Computed properties of K2Na2PdPtAs4 (C2/m)

This crystal was derived from RbNaPdAs2 (Cmcm; itself a constructed crystal) by replacing Rb by K, then replacing 50% of the Pd by Pt in an ordered pattern.

How was it computed?
HSE06: hybrid DFT (VASP), gave the structure
G0W0@r2SCAN: many-body GW (VASP), at the HSE06 geometry

Computing times, on virtual CPUs of a shared Intel Xeon server
Method | k-points | One run
HSE06 (VASP) | 3×3×3 | 7.8 min on 16 CPUs
r2SCAN (VASP) | 5×5×5 | 4.5 min on 2 CPUs
r2SCAN+rVV10 (VASP) | 5×5×5 | 7 min on 2 CPUs
r2SCAN0 (VASP) | 3×3×3 | 5.2 min on 16 CPUs
G0W0@r2SCAN (VASP) | 4×4×4 | 81 min on 16 CPUs
evGW@r2SCAN (VASP) | 2×2×2 | 15 min on 16 CPUs
One run is the wall time to compute the 10-atom cell from scratch, at fixed geometry with those k-points, plus any analysis of its bands, orbitals and charges, which differs between methods. Semilocal runs correct the energies, forces and stresses of HSE06 (VASP) for a coarse k-mesh, and a single run's time leaves them out.

The G0W0@r2SCAN gap is rough, as its basis and k-mesh aren't fully converged. Spin-orbit coupling is left out of the properties listed below, though the crystal holds Pt. The HSE06 k-mesh is coarse, which can put its gap about 0.05 eV off. A review of the runs doubts the band gap from HSE06 (VASP) and r2SCAN0 (VASP), as the k-points may have missed a band edge, or a crossing of bands.

Where are the atoms?
data_K2Na2PdPtAs4
_symmetry_space_group_name_H-M 'C2/m'
_symmetry_Int_Tables_number 12
_cell_length_a 12.644
_cell_length_b 6.503
_cell_length_c 6.075
_cell_angle_alpha 90
_cell_angle_beta 90.47
_cell_angle_gamma 90
loop_
_atom_site_label
_atom_site_fract_x
_atom_site_fract_y
_atom_site_fract_z
Na1 0.2019 0 0.7527
As1 0.1245 0.1851 0.2513
K1 0.4006 0 0.247
Pt1 0 0 0
Pd1 0 0 0.5

What does the calculation predict?
Method | Band gap (eV) | Formation energy (eV/atom) | Volume per atom (Å³)
HSE06 | 1.30 | −0.622 | 24.98
G0W0@r2SCAN | 0.71 | n/a | n/a

In HSE06 the gap is indirect; the valence edge is mainly As p and Pt d; the conduction edge is mainly Na s, Pt p and Pd p. evGW@r2SCAN tends to overestimate gaps. The self-consistent evGW@r2SCAN in the program VASP gives a band gap of 0.65 eV. r2SCAN0 typically makes a semiconductor's gap 0.7 eV too wide. The hybrid r2SCAN0 in the program VASP disagrees on the band gap, giving 2.14 eV. VdW-DF2 in the program VASP disagrees on the volume per atom, giving 26.87 Å³.

What is known of its stability?
At 0 K, the machine-learned potential MACE-MPA-0 finds no imaginary vibration in a supercell of 80 atoms.